Relaxed crystal structures

Cs2LiVS4 (Fddd), relaxed in r2SCAN+rVV10:
{"group": "Fddd", "origin": 2, "cell": {"a": 5.83, "b": 13.625, "c": 24.166}, "sites": [["V", "8a", 0.125, 0.125, 0.125], ["Li", "8b", 0.125, 0.125, 0.625], ["Cs", "16g", 0.125, 0.125, 0.3028], ["S", "32h", 0.3421, 0.2152, 0.1758]]}

CsLiMoO4 (F-43m), relaxed in r2SCAN+rVV10:
{"group": "F-43m", "cell": {"a": 8.498}, "sites": [["Mo", "4a", 0, 0, 0], ["Li", "4c", 0.25, 0.25, 0.25], ["Cs", "4d", 0.75, 0.75, 0.75], ["O", "16e", 0.1198, 0.1198, 0.1198]]}

CsLiCrO4 (F-43m), relaxed in r2SCAN+rVV10:
{"group": "F-43m", "cell": {"a": 8.208}, "sites": [["Cr", "4a", 0, 0, 0], ["Li", "4c", 0.25, 0.25, 0.25], ["Cs", "4d", 0.75, 0.75, 0.75], ["O", "16e", 0.1152, 0.1152, 0.1152]]}

Cs2LiCoCl6 (P-3m1), relaxed in r2SCAN+rVV10:
{"group": "P-3m1", "cell": {"a": 7.048, "c": 5.898}, "sites": [["Co", "1a", 0, 0, 0], ["Li", "1b", 0, 0, 0.5], ["Cs", "2d", "1/3", "2/3", 0.7393], ["Cl", "6i", 0.1519, 0.8481, 0.2226]]}

Cs2LiCoF6 (P-3m1), relaxed in r2SCAN+rVV10:
{"group": "P-3m1", "cell": {"a": 6.11, "c": 4.904}, "sites": [["Co", "1a", 0, 0, 0], ["Li", "1b", 0, 0, 0.5], ["Cs", "2d", "1/3", "2/3", 0.7329], ["F", "6i", 0.1388, 0.8612, 0.2274]]}

Cs2LiCoCl6 (P-3m1), relaxed in r2SCAN:
{"group": "P-3m1", "cell": {"a": 7.169, "c": 5.982}, "sites": [["Co", "1a", 0, 0, 0], ["Li", "1b", 0, 0, 0.5], ["Cs", "2d", "1/3", "2/3", 0.7476], ["Cl", "6i", 0.1492, 0.8508, 0.2211]]}

Cs2LiCoCl6 (Pnnm), relaxed in r2SCAN+rVV10:
{"group": "Pnnm", "cell": {"a": 5.922, "b": 12.186, "c": 7.056}, "sites": [["Co", "2a", 0, 0, 0], ["Li", "2d", 0, 0.5, 0.5], ["Cs", "4g", 0.7548, 0.3342, 0], ["Cl", "4g", 0.2234, 0.1517, 0], ["Cl", "8h", 0.2221, 0.9234, 0.2271]]}

Cs2LiCoCl6 (R-3m), relaxed in r2SCAN+rVV10:
{"group": "R-3m", "cell": {"a": 7.067, "c": 34.39}, "sites": [["Co", "3a", 0, 0, 0], ["Co", "3b", 0, 0, 0.5], ["Li", "6c", 0, 0, 0.4128], ["Cs", "6c", 0, 0, 0.1256], ["Cs", "6c", 0, 0, 0.2892], ["Cl", "18h", 0.15, 0.85, 0.4612], ["Cl", "18h", 0.1808, 0.8192, 0.6286]]}
